Relaxed surfaces of Zr3NbC4 (R-3m)

Miller indices refer to the conventional cell with roughly a = 3.3 Å, c = 32.3 Å. A slab's termination, or an adsorbate's site, needn't be the most stable one. Unless it was free, the lattice is the bulk crystal's, which may come from another functional.

A (01-18) slab (20 C, 5 Nb and 15 Zr atoms), relaxed in r2SCAN:
40
Lattice="3.2864 0 0 0 13.1585 0 0 0 24.401" pbc="T T F"
C 0 3.358 7.538
C 0 13.153 7.507
Zr 1.643 1.682 7.585
C 0 9.765 7.576
Zr 1.643 11.488 7.593
Zr 1.643 5.008 7.663
C 0 6.679 7.651
Nb 1.643 8.222 7.799
C 1.643 1.694 9.821
C 1.643 11.514 9.824
Zr 0 0.035 9.86
Zr 0 3.347 9.901
C 1.643 5.029 9.892
C 1.643 8.182 9.85
Zr 0 9.889 9.924
Nb 0 6.562 9.965
C 0 0.046 12.183
Zr 1.643 1.707 12.191
C 0 3.378 12.222
Nb 1.643 4.964 12.2
C 0 6.55 12.178
Zr 1.643 8.22 12.21
C 0 9.881 12.218
Zr 1.643 11.543 12.2
Nb 0 3.365 14.436
Zr 0 0.039 14.477
C 1.643 4.899 14.509
Zr 0 6.581 14.5
Zr 0 9.893 14.541
C 1.643 1.745 14.551
C 1.643 8.233 14.58
C 1.643 11.572 14.577
Nb 1.643 1.706 16.602
Zr 1.643 4.92 16.738
C 0 0.162 16.825
C 0 3.249 16.75
Zr 1.643 8.246 16.816
Zr 1.643 11.598 16.808
C 0 6.569 16.863
C 0 9.933 16.894
